Relaxed crystal structures

MgWO4 (I41/a), relaxed in r2SCAN:
{"group": "I4_1/a", "origin": 2, "cell": {"a": 4.937, "c": 10.752}, "sites": [["Mg", "4b", 0, 0.25, 0.625], ["W", "4a", 0, 0.25, 0.125], ["O", "16f", 0.1815, -0.0025, 0.2118]]}
